Relaxed structures: Pm-3m SrTiO3(100) on P31c Si3N4(10-10)

6 cells of SrTiO3(100) on 2 of Si3N4(10-10), with [010] along [1-210]; the film is strained by −0.8% and −4.1% in the plane and +1.8% along its normal. The learned potential PET-MAD placed the film on the substrate, for up to three pairs of terminations. DFT then relaxed up to 6 Å on each side of the interface, with the rest of the substrate held and the rest of the film rigid, and the same atoms of each slab alone.

The interface (96 N, 90 O, 72 Si, 30 Sr and 30 Ti atoms), relaxed in r2SCAN+rVV10:
318
Lattice="0 7.7442 0 -11.2272 0 0 0 0 53.76" pbc="T T F"
Si -5.657 0.753 7.348
Si -0.044 0.753 7.348
N -9.63 1.053 7.49
N -4.016 1.053 7.49
N -9.039 3.832 7.625
N -3.425 3.832 7.625
N -6.952 1.631 7.82
N -1.338 1.631 7.82
N -11.148 6.882 7.839
N -5.534 6.882 7.839
Si -8.588 2.337 7.972
Si -2.974 2.337 7.972
N -8.276 6.314 8.196
N -2.663 6.314 8.196
Si -9.547 7.311 8.45
Si -3.933 7.311 8.45
Si -8.569 4.718 8.94
Si -2.955 4.718 8.94
Si -6.773 6.425 8.959
Si -1.159 6.425 8.959
Si -6.821 1.581 9.638
Si -1.208 1.581 9.638
N -6.881 4.861 9.635
N -1.267 4.861 9.635
N -8.334 2.305 9.789
N -2.721 2.305 9.789
N -11.06 2.429 10.127
N -5.447 2.429 10.127
N -9.642 7.73 10.12
N -6.766 7.704 10.133
N -4.028 7.73 10.12
N -1.152 7.704 10.133
N -9.76 4.974 10.253
N -4.146 4.974 10.253
Si -5.645 4.106 10.565
Si -0.031 4.106 10.565
Si -9.627 1.611 10.651
Si -4.014 1.611 10.651
Si -9.611 6.413 11.203
Si -3.997 6.413 11.203
Si -6.785 7.4 11.806
Si -1.172 7.4 11.806
N -11.004 6.506 12.225
N -8.209 6.502 12.202
N -5.39 6.506 12.225
N -2.595 6.502 12.202
N -5.929 3.872 12.297
N -0.316 3.872 12.297
N -9.697 1.687 12.372
N -4.083 1.687 12.372
N -6.89 1.158 12.677
N -1.277 1.158 12.677
Si -5.615 2.301 12.948
Si -0.001 2.301 12.948
Si -5.615 5.221 13.332
Si -0.001 5.221 13.332
Si -8.422 1.349 13.498
Si -2.808 1.349 13.498
Si -8.422 6.173 13.882
Si -2.808 6.173 13.882
N -9.697 5.03 14.152
N -4.083 5.03 14.152
N -8.736 0 14.532
N -3.123 0 14.532
N -6.89 5.559 14.457
N -1.277 5.559 14.457
N -11.009 2.664 14.634
N -5.396 2.664 14.634
N -8.203 2.628 14.655
N -2.589 2.628 14.655
Si -9.587 3.558 15.069
Si -3.973 3.558 15.069
Si -6.78 2.557 15.647
Si -1.166 2.557 15.647
Si -8.422 0.222 16.218
Si -2.808 0.222 16.218
Si -6.78 5.501 16.19
Si -1.166 5.501 16.19
N -6.89 1.028 16.463
N -1.277 1.028 16.463
N -8.203 6.324 16.747
N -2.589 6.324 16.747
N -9.584 3.872 16.768
N -6.777 3.872 16.768
N -3.97 3.872 16.768
N -1.163 3.872 16.768
N -11.009 6.324 16.789
N -5.396 6.324 16.789
N -9.697 1.028 17.073
N -4.083 1.028 17.073
Si -5.615 0.222 17.318
Si -0.001 0.222 17.318
Si -9.587 5.501 17.346
Si -3.973 5.501 17.346
Si -9.587 2.557 17.889
Si -3.973 2.557 17.889
Si -6.78 3.558 18.468
Si -1.166 3.558 18.468
N -11.009 2.628 18.881
N -5.396 2.628 18.881
N -8.203 2.664 18.902
N -2.589 2.664 18.902
N -5.929 0 19.004
N -0.316 0 19.004
N -9.697 5.559 19.079
N -4.083 5.559 19.079
N -6.89 5.03 19.384
N -1.277 5.03 19.384
Si -5.615 6.173 19.655
Si -0.001 6.173 19.655
Si -5.615 1.349 20.038
Si -0.001 1.349 20.038
Si -8.422 5.221 20.204
Si -2.808 5.221 20.204
Si -8.422 2.301 20.588
Si -2.808 2.301 20.588
N -9.697 1.158 20.859
N -4.083 1.158 20.859
N -6.881 1.711 21.143
N -1.252 1.715 21.162
N -8.713 3.888 21.287
N -3.098 3.89 21.272
N -11.013 6.504 21.344
N -8.2 6.508 21.321
N -5.4 6.497 21.333
N -2.572 6.501 21.325
Si -3.972 7.392 21.732
Si -9.593 7.407 21.758
Si -6.804 6.418 22.331
Si -1.18 6.417 22.359
Si -6.809 1.641 22.855
Si -1.169 1.63 22.886
Si -8.46 4.127 23.019
Si -2.824 4.127 22.994
N -6.963 5.01 23.342
N -6.83 0.008 23.384
N -8.222 2.454 23.432
N -2.593 2.458 23.382
N -1.333 4.997 23.36
N -9.562 7.712 23.439
N -3.954 7.702 23.399
N -1.216 7.742 23.426
N -5.479 2.354 23.63
N -11.096 2.305 23.766
Si -3.952 1.594 23.861
N -4.072 4.899 23.926
Si -9.562 1.586 23.989
N -9.685 4.894 23.993
Si -5.737 4.744 24.607
Si -3.957 6.47 24.616
Si -0.138 4.735 24.674
Si -9.578 6.487 24.662
Si -6.79 7.364 25.047
Si -1.2 7.372 25.113
Si -5.71 2.302 25.394
N -5.5 6.348 25.392
N -11.12 6.356 25.436
Si -0.148 2.254 25.54
N -4.104 1.671 25.579
N -9.695 1.643 25.756
N -8.331 6.927 25.782
N -2.753 6.874 25.769
N -6.086 3.795 25.943
N -6.763 1.095 25.952
N -1.32 1.103 26.013
N -0.538 3.774 25.998
Si -2.996 0.761 26.433
Si -8.378 0.823 26.487
O -3.407 0.796 27.988
O -8.318 0.869 28.089
Sr -5.816 6.431 28.243
Sr -5.865 2.897 28.437
Sr -1.947 2.957 28.387
Sr -9.7 2.888 28.543
O -7.808 4.705 28.499
O -3.902 4.688 28.469
Sr -9.693 6.528 28.458
O -0.149 0.803 28.582
O -0.2 4.779 28.631
Sr -1.994 6.54 28.575
O -5.842 0.753 29.787
O -4.019 2.723 30.335
Ti -7.721 4.727 30.335
Ti -3.966 4.7 30.321
O -3.998 6.656 30.324
Ti -0.221 0.846 30.387
O -7.589 2.732 30.35
O -5.843 4.747 30.421
O -7.776 6.669 30.351
Ti -7.684 0.839 30.492
Ti -4.001 0.816 30.481
O -2.146 0.773 30.48
O -0.306 2.773 30.469
O -2.111 4.737 30.534
Ti -0.219 4.716 30.484
O -9.533 0.938 30.562
O -9.57 4.587 30.576
O -0.156 6.647 30.551
O -7.52 0.823 32.346
O -4.136 0.823 32.334
Sr -9.606 2.787 32.447
Sr -2.079 2.788 32.42
Sr -5.842 2.872 32.447
O -3.994 4.697 32.442
Sr -5.836 6.535 32.437
Sr -9.597 6.627 32.435
Sr -2.073 6.622 32.436
O -0.24 0.85 32.488
O -7.677 4.71 32.453
O -0.235 4.697 32.487
O -9.581 0.832 34.408
Ti -7.71 0.832 34.408
O -5.839 0.832 34.408
Ti -3.968 0.832 34.408
O -2.096 0.832 34.408
Ti -0.225 0.832 34.408
O -7.71 2.768 34.408
O -3.968 2.768 34.408
O -0.225 2.768 34.408
O -9.581 4.704 34.408
Ti -7.71 4.704 34.408
O -5.839 4.704 34.408
Ti -3.968 4.704 34.408
O -2.096 4.704 34.408
Ti -0.225 4.704 34.408
O -7.71 6.64 34.408
O -3.968 6.64 34.408
O -0.225 6.64 34.408
O -7.71 0.832 36.394
O -3.968 0.832 36.394
O -0.225 0.832 36.394
Sr -9.581 2.768 36.394
Sr -5.839 2.768 36.394
Sr -2.096 2.768 36.394
O -7.71 4.704 36.394
O -3.968 4.704 36.394
O -0.225 4.704 36.394
Sr -9.581 6.64 36.394
Sr -5.839 6.64 36.394
Sr -2.096 6.64 36.394
O -9.581 0.832 38.379
Ti -7.71 0.832 38.379
O -5.839 0.832 38.379
Ti -3.968 0.832 38.379
O -2.096 0.832 38.379
Ti -0.225 0.832 38.379
O -7.71 2.768 38.379
O -3.968 2.768 38.379
O -0.225 2.768 38.379
O -9.581 4.704 38.379
Ti -7.71 4.704 38.379
O -5.839 4.704 38.379
Ti -3.968 4.704 38.379
O -2.096 4.704 38.379
Ti -0.225 4.704 38.379
O -7.71 6.64 38.379
O -3.968 6.64 38.379
O -0.225 6.64 38.379
O -7.71 0.832 40.365
O -3.968 0.832 40.365
O -0.225 0.832 40.365
Sr -9.581 2.768 40.365
Sr -5.839 2.768 40.365
Sr -2.096 2.768 40.365
O -7.71 4.704 40.365
O -3.968 4.704 40.365
O -0.225 4.704 40.365
Sr -9.581 6.64 40.365
Sr -5.839 6.64 40.365
Sr -2.096 6.64 40.365
Ti -7.714 0.826 42.318
Ti -3.972 0.826 42.318
Ti -0.23 0.826 42.318
O -7.705 2.773 42.325
O -3.963 2.773 42.325
O -0.221 2.773 42.325
Ti -7.714 4.698 42.318
Ti -3.972 4.698 42.318
Ti -0.23 4.698 42.318
O -7.705 6.645 42.325
O -3.963 6.645 42.325
O -0.221 6.645 42.325
O -9.58 0.843 42.353
O -5.837 0.843 42.353
O -2.095 0.843 42.353
O -9.58 4.715 42.353
O -5.837 4.715 42.353
O -2.095 4.715 42.353
O -7.708 0.832 44.316
O -3.966 0.832 44.316
O -0.224 0.832 44.316
O -7.708 4.704 44.316
O -3.966 4.704 44.316
O -0.224 4.704 44.316
Sr -9.582 2.767 44.391
Sr -5.839 2.767 44.391
Sr -2.097 2.767 44.391
Sr -9.582 6.639 44.391
Sr -5.839 6.639 44.391
Sr -2.097 6.639 44.391
Ti -7.712 0.834 46.186
Ti -3.969 0.834 46.186
Ti -0.227 0.834 46.186
O -7.704 2.767 46.184
O -3.961 2.767 46.184
O -0.219 2.767 46.184
Ti -7.712 4.706 46.186
Ti -3.969 4.706 46.186
Ti -0.227 4.706 46.186
O -7.704 6.639 46.184
O -3.961 6.639 46.184
O -0.219 6.639 46.184
O -9.575 0.829 46.431
O -5.833 0.829 46.431
O -2.091 0.829 46.431
O -9.575 4.701 46.431
O -5.833 4.701 46.431
O -2.091 4.701 46.431

The strained slab of Pm-3m SrTiO3(100) alone (90 O, 30 Sr and 30 Ti atoms), relaxed in r2SCAN+rVV10:
150
Lattice="0 7.7442 0 -11.2272 0 0 0 0 32" pbc="T T F"
O -7.71 0.825 7.013
O -3.968 0.825 7.013
O -0.225 0.825 7.013
O -7.71 4.697 7.013
O -3.968 4.697 7.013
O -0.225 4.697 7.013
Sr -9.582 2.761 7.189
Sr -5.84 2.761 7.189
Sr -2.097 2.761 7.189
Sr -9.582 6.633 7.189
Sr -5.84 6.633 7.189
Sr -2.097 6.633 7.189
O -9.582 0.825 9.004
Ti -7.711 0.825 8.954
O -5.839 0.825 9.004
Ti -3.969 0.825 8.954
O -2.097 0.825 9.004
Ti -0.226 0.825 8.954
O -7.71 2.761 8.988
O -3.968 2.761 8.988
O -0.225 2.761 8.988
O -9.582 4.697 9.004
Ti -7.711 4.697 8.954
O -5.839 4.697 9.004
Ti -3.969 4.697 8.954
O -2.097 4.697 9.004
Ti -0.226 4.697 8.954
O -7.71 6.633 8.988
O -3.968 6.633 8.988
O -0.225 6.633 8.988
O -7.71 0.825 10.983
O -3.968 0.825 10.983
O -0.226 0.825 10.983
Sr -9.582 2.761 11.017
Sr -5.839 2.761 11.017
Sr -2.097 2.761 11.017
O -7.71 4.697 10.983
O -3.968 4.697 10.983
O -0.226 4.697 10.983
Sr -9.582 6.633 11.017
Sr -5.839 6.633 11.017
Sr -2.097 6.633 11.017
O -9.582 0.826 12.956
Ti -7.711 0.826 12.956
O -5.839 0.826 12.956
Ti -3.968 0.826 12.956
O -2.097 0.826 12.956
Ti -0.226 0.826 12.956
O -7.711 2.762 12.956
O -3.968 2.762 12.956
O -0.226 2.762 12.956
O -9.582 4.698 12.956
Ti -7.711 4.698 12.956
O -5.839 4.698 12.956
Ti -3.968 4.698 12.956
O -2.097 4.698 12.956
Ti -0.226 4.698 12.956
O -7.711 6.634 12.956
O -3.968 6.634 12.956
O -0.226 6.634 12.956
O -7.711 0.826 14.942
O -3.968 0.826 14.942
O -0.226 0.826 14.942
Sr -9.582 2.762 14.942
Sr -5.839 2.762 14.942
Sr -2.097 2.762 14.942
O -7.711 4.698 14.942
O -3.968 4.698 14.942
O -0.226 4.698 14.942
Sr -9.582 6.634 14.942
Sr -5.839 6.634 14.942
Sr -2.097 6.634 14.942
O -9.582 0.826 16.928
Ti -7.711 0.826 16.928
O -5.839 0.826 16.928
Ti -3.968 0.826 16.928
O -2.097 0.826 16.928
Ti -0.226 0.826 16.928
O -7.711 2.762 16.928
O -3.968 2.762 16.928
O -0.226 2.762 16.928
O -9.582 4.698 16.928
Ti -7.711 4.698 16.928
O -5.839 4.698 16.928
Ti -3.968 4.698 16.928
O -2.097 4.698 16.928
Ti -0.226 4.698 16.928
O -7.711 6.634 16.928
O -3.968 6.634 16.928
O -0.226 6.634 16.928
O -7.711 0.826 18.914
O -3.968 0.826 18.914
O -0.226 0.826 18.914
Sr -9.582 2.762 18.914
Sr -5.839 2.762 18.914
Sr -2.097 2.762 18.914
O -7.711 4.698 18.914
O -3.968 4.698 18.914
O -0.226 4.698 18.914
Sr -9.582 6.634 18.914
Sr -5.839 6.634 18.914
Sr -2.097 6.634 18.914
O -9.58 0.836 20.902
Ti -7.715 0.819 20.867
O -5.838 0.836 20.902
Ti -3.972 0.819 20.867
O -2.095 0.836 20.902
Ti -0.23 0.819 20.867
O -7.706 2.766 20.874
O -3.963 2.766 20.874
O -0.221 2.766 20.874
O -9.58 4.708 20.902
Ti -7.715 4.691 20.867
O -5.838 4.708 20.902
Ti -3.972 4.691 20.867
O -2.095 4.708 20.902
Ti -0.23 4.691 20.867
O -7.706 6.638 20.874
O -3.963 6.638 20.874
O -0.221 6.638 20.874
O -7.709 0.825 22.864
O -3.966 0.825 22.864
O -0.224 0.825 22.864
Sr -9.582 2.76 22.94
Sr -5.84 2.76 22.94
Sr -2.097 2.76 22.94
O -7.709 4.697 22.864
O -3.966 4.697 22.864
O -0.224 4.697 22.864
Sr -9.582 6.632 22.94
Sr -5.84 6.632 22.94
Sr -2.097 6.632 22.94
Ti -7.712 0.827 24.735
Ti -3.97 0.827 24.735
Ti -0.227 0.827 24.735
O -7.704 2.76 24.732
O -3.962 2.76 24.732
O -0.219 2.76 24.732
Ti -7.712 4.699 24.735
Ti -3.97 4.699 24.735
Ti -0.227 4.699 24.735
O -7.704 6.632 24.732
O -3.962 6.632 24.732
O -0.219 6.632 24.732
O -9.576 0.823 24.98
O -5.834 0.823 24.98
O -2.091 0.823 24.98
O -9.576 4.695 24.98
O -5.834 4.695 24.98
O -2.091 4.695 24.98

The interface (96 N, 90 O, 72 Si, 30 Sr and 30 Ti atoms), relaxed in r2SCAN+rVV10:
318
Lattice="0 7.7442 0 -11.2272 0 0 0 0 51.84" pbc="T T F"
Si -5.657 0.753 6.624
Si -0.044 0.753 6.624
N -9.63 1.053 6.766
N -4.016 1.053 6.766
N -9.039 3.832 6.901
N -3.425 3.832 6.901
N -6.952 1.631 7.096
N -1.338 1.631 7.096
N -11.148 6.882 7.116
N -5.534 6.882 7.116
Si -8.588 2.337 7.248
Si -2.974 2.337 7.248
N -8.276 6.314 7.473
N -2.663 6.314 7.473
Si -9.547 7.311 7.727
Si -3.933 7.311 7.727
Si -8.569 4.718 8.216
Si -2.955 4.718 8.216
Si -6.773 6.425 8.235
Si -1.159 6.425 8.235
Si -6.821 1.581 8.915
Si -1.208 1.581 8.915
N -6.881 4.861 8.912
N -1.267 4.861 8.912
N -8.334 2.305 9.065
N -2.721 2.305 9.065
N -11.06 2.429 9.403
N -5.447 2.429 9.403
N -9.642 7.73 9.396
N -6.766 7.704 9.41
N -4.028 7.73 9.396
N -1.152 7.704 9.41
N -9.76 4.974 9.53
N -4.146 4.974 9.53
Si -5.645 4.106 9.841
Si -0.031 4.106 9.841
Si -9.627 1.611 9.927
Si -4.014 1.611 9.927
Si -9.611 6.413 10.48
Si -3.997 6.413 10.48
Si -6.785 7.4 11.082
Si -1.172 7.4 11.082
N -11.004 6.506 11.501
N -8.209 6.502 11.478
N -5.39 6.506 11.501
N -2.595 6.502 11.478
N -9.697 1.687 11.649
N -4.083 1.687 11.649
N -5.929 3.872 11.573
N -0.316 3.872 11.573
N -6.89 1.158 11.954
N -1.277 1.158 11.954
Si -5.615 2.301 12.224
Si -0.001 2.301 12.224
Si -5.615 5.221 12.608
Si -0.001 5.221 12.608
Si -8.422 1.349 12.774
Si -2.808 1.349 12.774
Si -8.422 6.173 13.158
Si -2.808 6.173 13.158
N -9.697 5.03 13.428
N -4.083 5.03 13.428
N -6.89 5.559 13.734
N -1.277 5.559 13.734
N -8.736 0 13.809
N -3.123 0 13.809
N -8.203 2.628 13.932
N -2.589 2.628 13.932
N -11.009 2.664 13.911
N -5.396 2.664 13.911
Si -9.587 3.558 14.345
Si -3.973 3.558 14.345
Si -6.78 2.557 14.923
Si -1.166 2.557 14.923
Si -8.422 0.222 15.495
Si -2.808 0.222 15.495
Si -6.78 5.501 15.466
Si -1.166 5.501 15.466
N -6.89 1.028 15.739
N -1.277 1.028 15.739
N -9.584 3.872 16.044
N -6.777 3.872 16.044
N -3.97 3.872 16.044
N -1.163 3.872 16.044
N -8.203 6.324 16.023
N -2.589 6.324 16.023
N -11.009 6.324 16.065
N -5.396 6.324 16.065
N -9.697 1.028 16.35
N -4.083 1.028 16.35
Si -5.615 0.222 16.594
Si -0.001 0.222 16.594
Si -9.587 5.501 16.623
Si -3.973 5.501 16.623
Si -9.587 2.557 17.166
Si -3.973 2.557 17.166
Si -6.78 3.558 17.744
Si -1.166 3.558 17.744
N -11.009 2.628 18.157
N -5.396 2.628 18.157
N -8.203 2.664 18.178
N -2.589 2.664 18.178
N -5.929 0 18.28
N -0.316 0 18.28
N -9.697 5.559 18.355
N -4.083 5.559 18.355
N -6.89 5.03 18.66
N -1.277 5.03 18.66
Si -5.615 6.173 18.931
Si -0.001 6.173 18.931
Si -5.615 1.349 19.315
Si -0.001 1.349 19.315
Si -8.422 5.221 19.481
Si -2.808 5.221 19.481
Si -8.422 2.301 19.864
Si -2.808 2.301 19.864
N -9.697 1.158 20.135
N -4.083 1.158 20.135
N -6.884 1.669 20.442
N -1.262 1.741 20.416
N -8.69 3.884 20.539
N -3.152 3.894 20.534
N -10.992 6.508 20.608
N -5.397 6.487 20.622
N -2.593 6.522 20.578
N -8.196 6.466 20.684
Si -3.983 7.402 21.035
Si -9.588 7.425 21.061
Si -1.188 6.464 21.567
Si -6.759 6.372 21.663
Si -6.793 1.614 22.177
Si -1.147 1.741 22.152
Si -8.399 4.115 22.246
Si -2.846 4.158 22.236
N -1.365 5.018 22.514
N -1.187 0.069 22.599
N -9.635 0.069 22.742
N -8.205 2.453 22.662
N -2.619 2.49 22.657
N -6.862 4.914 22.66
N -6.789 7.694 22.742
N -4.013 7.697 22.727
N -5.432 2.472 22.831
N -11.089 2.653 22.819
Si -3.97 1.61 23.159
Si -9.676 1.764 23.164
N -9.606 4.89 23.197
N -4.082 4.921 23.267
Si -5.585 4.07 23.568
Si -0.122 4.458 23.653
Si -9.643 6.479 23.902
Si -4.006 6.498 24.041
Si -1.088 7.278 24.221
Si -6.82 7.357 24.429
N -11.167 6.127 24.538
N -3.94 1.598 24.879
N -9.625 1.984 24.902
N -2.616 6.947 24.997
N -0.968 0.996 25.089
N -6.884 1.2 25.078
N -5.397 6.677 25.107
N -8.483 7.057 25.103
N -0.854 3.726 25.168
N -5.687 3.684 25.323
Si -5.469 1.981 25.489
Si -11.196 2.286 25.483
Si -2.606 0.887 25.594
Si -8.451 1.04 25.623
Ti -1.646 3.63 26.986
O -2.271 1.341 27.144
O -5.331 1.575 27.119
O -11.03 2.622 27.145
Ti -5.337 7.093 27.12
O -8.759 1.264 27.215
Ti -5.38 3.713 27.253
O -3.454 3.695 27.252
O -9.475 5.129 27.448
Ti -9.08 6.928 27.515
O -3.595 7.048 27.504
Ti -1.514 7.136 27.52
O -10.961 7.466 27.457
Ti -9.104 3.33 27.563
O -7.333 3.452 27.614
O -1.348 5.308 27.595
O -7.242 7.038 27.562
O -5.444 5.374 27.814
Sr -3.552 1.463 29.221
Sr -7.152 1.392 29.279
O -9.322 3.216 29.339
O -1.629 7.325 29.331
Sr -11.022 1.362 29.434
O -5.304 3.266 29.389
O -1.567 3.267 29.37
Sr -3.485 5.285 29.375
O -9.145 7.139 29.369
O -5.377 7.412 29.45
Sr -7.19 5.294 29.509
Sr -11.009 5.246 29.56
O -7.275 3.321 31.271
Ti -5.357 3.329 31.314
Ti -1.645 3.31 31.274
O -5.37 5.28 31.325
O -1.658 5.289 31.319
Ti -5.361 7.263 31.299
O -9.155 1.384 31.374
O -1.574 1.385 31.399
O -3.491 3.313 31.39
O -10.982 3.379 31.427
O -9.1 5.248 31.37
O -10.989 7.155 31.355
Ti -9.103 7.211 31.423
O -7.265 7.201 31.384
O -3.484 7.229 31.378
Ti -1.649 7.22 31.449
O -5.404 1.423 31.468
Ti -9.122 3.317 31.461
Sr -10.988 1.401 33.358
Sr -7.245 1.401 33.358
Sr -3.503 1.401 33.358
O -9.117 3.337 33.358
O -5.374 3.337 33.358
O -1.632 3.337 33.358
Sr -10.988 5.273 33.358
Sr -7.245 5.273 33.358
Sr -3.503 5.273 33.358
O -9.117 7.209 33.358
O -5.374 7.209 33.358
O -1.632 7.209 33.358
O -9.117 1.401 35.344
O -5.374 1.401 35.344
O -1.632 1.401 35.344
O -10.988 3.337 35.344
Ti -9.117 3.337 35.344
O -7.245 3.337 35.344
Ti -5.374 3.337 35.344
O -3.503 3.337 35.344
Ti -1.632 3.337 35.344
O -9.117 5.273 35.344
O -5.374 5.273 35.344
O -1.632 5.273 35.344
O -10.988 7.209 35.344
Ti -9.117 7.209 35.344
O -7.245 7.209 35.344
Ti -5.374 7.209 35.344
O -3.503 7.209 35.344
Ti -1.632 7.209 35.344
Sr -10.988 1.401 37.33
Sr -7.245 1.401 37.33
Sr -3.503 1.401 37.33
O -9.117 3.337 37.33
O -5.374 3.337 37.33
O -1.632 3.337 37.33
Sr -10.988 5.273 37.33
Sr -7.245 5.273 37.33
Sr -3.503 5.273 37.33
O -9.117 7.209 37.33
O -5.374 7.209 37.33
O -1.632 7.209 37.33
O -9.117 1.401 39.315
O -5.374 1.401 39.315
O -1.632 1.401 39.315
O -10.988 3.337 39.315
Ti -9.117 3.337 39.315
O -7.245 3.337 39.315
Ti -5.374 3.337 39.315
O -3.503 3.337 39.315
Ti -1.632 3.337 39.315
O -9.117 5.273 39.315
O -5.374 5.273 39.315
O -1.632 5.273 39.315
O -10.988 7.209 39.315
Ti -9.117 7.209 39.315
O -7.245 7.209 39.315
Ti -5.374 7.209 39.315
O -3.503 7.209 39.315
Ti -1.632 7.209 39.315
Sr -10.987 1.401 41.251
Sr -7.245 1.401 41.251
Sr -3.502 1.401 41.251
O -9.117 3.335 41.282
O -5.374 3.335 41.282
O -1.632 3.335 41.282
Sr -10.987 5.273 41.251
Sr -7.245 5.273 41.251
Sr -3.502 5.273 41.251
O -9.117 7.207 41.282
O -5.374 7.207 41.282
O -1.632 7.207 41.282
O -9.116 1.397 43.283
O -5.374 1.397 43.283
O -1.631 1.397 43.283
O -10.988 3.329 43.264
Ti -9.117 3.34 43.316
O -7.246 3.329 43.264
Ti -5.374 3.34 43.316
O -3.503 3.329 43.264
Ti -1.632 3.34 43.316
O -9.116 5.269 43.283
O -5.374 5.269 43.283
O -1.631 5.269 43.283
O -10.988 7.201 43.264
Ti -9.117 7.212 43.316
O -7.246 7.201 43.264
Ti -5.374 7.212 43.316
O -3.503 7.201 43.264
Ti -1.632 7.212 43.316
Sr -10.986 1.403 45.081
Sr -7.244 1.403 45.081
Sr -3.501 1.403 45.081
Sr -10.986 5.276 45.081
Sr -7.244 5.276 45.081
Sr -3.501 5.276 45.081
O -9.117 3.334 45.254
O -5.375 3.334 45.254
O -1.632 3.334 45.254
O -9.117 7.206 45.254
O -5.375 7.206 45.254
O -1.632 7.206 45.254

The strained slab of Pm-3m SrTiO3(100) alone (90 O, 30 Sr and 30 Ti atoms), relaxed in r2SCAN+rVV10:
150
Lattice="0 7.7442 0 -11.2272 0 0 0 0 32" pbc="T T F"
O -10.987 3.27 7.02
O -7.244 3.27 7.029
O -3.501 3.271 7.016
O -10.986 7.143 7.023
O -7.244 7.144 7.017
O -3.502 7.142 7.026
Ti -1.632 3.386 7.249
Ti -9.115 7.258 7.25
Ti -5.375 7.257 7.25
O -9.116 1.354 7.265
O -5.371 1.354 7.268
O -1.631 1.353 7.272
Ti -9.117 3.385 7.25
Ti -5.371 3.385 7.25
O -9.115 5.226 7.271
O -5.373 5.226 7.268
O -1.629 5.226 7.266
Ti -1.631 7.257 7.251
Sr -10.987 1.422 9.041
Sr -7.245 1.425 9.038
Sr -3.502 1.419 9.043
Sr -10.987 5.295 9.041
Sr -7.245 5.291 9.041
Sr -3.502 5.296 9.039
O -9.12 3.312 9.125
O -5.366 3.315 9.125
O -1.633 3.319 9.125
O -9.112 7.19 9.125
O -5.378 7.188 9.125
O -1.629 7.184 9.125
O -9.085 1.37 11.126
O -5.424 1.37 11.125
O -1.611 1.37 11.124
O -3.502 3.23 11.101
O -10.989 3.267 11.099
O -7.244 3.326 11.093
Ti -9.117 3.369 11.123
Ti -5.371 3.365 11.123
Ti -1.633 3.362 11.122
O -9.146 5.242 11.125
O -5.323 5.242 11.125
O -1.651 5.242 11.126
O -7.245 7.095 11.101
O -10.986 7.153 11.097
Ti -9.114 7.235 11.122
Ti -5.376 7.236 11.122
O -3.504 7.191 11.095
Ti -1.63 7.241 11.123
Sr -10.987 1.396 13.085
Sr -7.245 1.396 13.085
Sr -3.503 1.396 13.085
O -9.116 3.333 13.085
O -5.374 3.333 13.085
O -1.631 3.333 13.085
Sr -10.987 5.269 13.085
Sr -7.245 5.269 13.085
Sr -3.503 5.269 13.085
O -9.116 7.205 13.085
O -5.374 7.205 13.085
O -1.631 7.205 13.085
O -9.116 1.396 15.07
O -5.374 1.396 15.07
O -1.631 1.396 15.07
O -10.987 3.333 15.07
Ti -9.116 3.333 15.07
O -7.245 3.333 15.07
Ti -5.374 3.333 15.07
O -3.503 3.333 15.07
Ti -1.631 3.333 15.07
O -9.116 5.269 15.07
O -5.374 5.269 15.07
O -1.631 5.269 15.07
O -10.987 7.205 15.07
Ti -9.116 7.205 15.07
O -7.245 7.205 15.07
Ti -5.374 7.205 15.07
O -3.503 7.205 15.07
Ti -1.631 7.205 15.07
Sr -10.987 1.396 17.056
Sr -7.245 1.396 17.056
Sr -3.503 1.396 17.056
O -9.116 3.333 17.056
O -5.374 3.333 17.056
O -1.631 3.333 17.056
Sr -10.987 5.269 17.056
Sr -7.245 5.269 17.056
Sr -3.503 5.269 17.056
O -9.116 7.205 17.056
O -5.374 7.205 17.056
O -1.631 7.205 17.056
O -9.116 1.396 19.042
O -5.374 1.396 19.042
O -1.631 1.396 19.042
O -10.987 3.333 19.042
Ti -9.116 3.333 19.042
O -7.245 3.333 19.042
Ti -5.374 3.333 19.042
O -3.503 3.333 19.042
Ti -1.631 3.333 19.042
O -9.116 5.269 19.042
O -5.374 5.269 19.042
O -1.631 5.269 19.042
O -10.987 7.205 19.042
Ti -9.116 7.205 19.042
O -7.245 7.205 19.042
Ti -5.374 7.205 19.042
O -3.503 7.205 19.042
Ti -1.631 7.205 19.042
Sr -10.986 1.397 20.978
Sr -7.244 1.397 20.978
Sr -3.502 1.397 20.978
O -9.116 3.331 21.009
O -5.374 3.331 21.009
O -1.631 3.331 21.009
Sr -10.986 5.269 20.978
Sr -7.244 5.269 20.978
Sr -3.502 5.269 20.978
O -9.116 7.203 21.009
O -5.374 7.203 21.009
O -1.631 7.203 21.009
O -9.115 1.392 23.01
O -5.373 1.392 23.01
O -1.631 1.392 23.01
O -10.987 3.324 22.991
Ti -9.116 3.336 23.043
O -7.245 3.324 22.991
Ti -5.374 3.336 23.043
O -3.503 3.324 22.991
Ti -1.631 3.336 23.043
O -9.115 5.264 23.01
O -5.373 5.264 23.01
O -1.631 5.264 23.01
O -10.987 7.196 22.991
Ti -9.116 7.208 23.043
O -7.245 7.196 22.991
Ti -5.374 7.208 23.043
O -3.503 7.196 22.991
Ti -1.631 7.208 23.043
Sr -10.985 1.399 24.808
Sr -7.243 1.399 24.808
Sr -3.501 1.399 24.808
Sr -10.985 5.271 24.808
Sr -7.243 5.271 24.808
Sr -3.501 5.271 24.808
O -9.116 3.329 24.981
O -5.374 3.329 24.981
O -1.632 3.329 24.981
O -9.116 7.201 24.981
O -5.374 7.201 24.981
O -1.632 7.201 24.981
